Relaxed structures: monolayer PbI2 on Ta(100)

The learned potential PET-MAD placed the sheet on the contact. DFT then relaxed the sheet and the contact's outer planes.

The sheet on a slab of the contact (I6Pb3Ta25), relaxed in r2SCAN+rVV10:
34
Lattice="4.5557 0 0 -2.2779 11.8361 0 0 0 27.3344" pbc="T T F"
Ta 0 0 7.046
Ta 2.278 2.367 7.046
Ta 0 4.734 7.046
Ta 2.278 7.102 7.046
Ta 0 9.469 7.046
Ta 2.278 0 8.485
Ta 0 2.367 8.485
Ta 2.278 4.734 8.485
Ta 0 7.102 8.485
Ta 2.278 9.469 8.485
Ta 0 0 10.159
Ta 2.278 2.367 10.159
Ta 0 4.734 10.159
Ta 2.278 7.102 10.159
Ta 0 9.469 10.159
Ta -0.004 2.363 11.802
Ta 2.277 9.47 11.803
Ta -0.003 11.834 11.824
Ta 2.265 4.76 11.859
Ta 0.02 7.074 11.863
Ta 2.272 11.829 13.293
Ta 2.252 2.473 13.352
Ta -0.055 4.673 13.449
Ta 0.021 9.344 13.385
Ta 2.348 7.182 13.479
Pb -0.001 11.824 15.075
I 1.511 8.863 15.85
I 0.929 3.013 15.874
I 3.417 5.881 15.869
Pb 1.018 6.783 18.291
Pb 3.157 2.927 18.371
I 2.979 0.14 18.966
I -1.208 8.26 19.714
I 0.948 4.094 20.296

The sheet on a slab of the contact (I6Pb3Ta30), relaxed in r2SCAN+rVV10:
39
Lattice="4.5557 0 0 -2.2779 11.8361 0 0 0 29.0014" pbc="T T F"
Ta 2.278 0 7.055
Ta 0 2.367 7.055
Ta 2.278 4.734 7.055
Ta 0 7.102 7.055
Ta 2.278 9.469 7.055
Ta 0 0 8.509
Ta 2.278 2.367 8.509
Ta 0 4.734 8.509
Ta 2.278 7.102 8.509
Ta 0 9.469 8.509
Ta 2.278 0 10.149
Ta 0 2.367 10.149
Ta 2.278 4.734 10.149
Ta 0 7.102 10.149
Ta 2.278 9.469 10.149
Ta 0 0 11.873
Ta 2.278 2.367 11.873
Ta 0 4.734 11.873
Ta 2.278 7.102 11.873
Ta 0 9.469 11.873
Ta -0.005 2.364 13.474
Ta 2.272 4.74 13.474
Ta -0.009 7.122 13.524
Ta 2.292 9.451 13.528
Ta 0 11.83 13.474
Ta 2.27 2.365 14.973
Ta -0.026 4.821 15.027
Ta 2.25 7.045 15.117
Ta 0.037 9.548 15.143
Ta -2.258 11.737 15.054
Pb -0.004 2.36 16.748
I 3.222 5.413 17.538
I 1.143 8.258 17.516
I -0.765 11.225 17.507
Pb -1.252 9.129 19.932
Pb 0.885 5.282 20.034
I 0.621 2.496 20.606
I 1.077 10.602 21.361
I 3.237 6.444 21.957
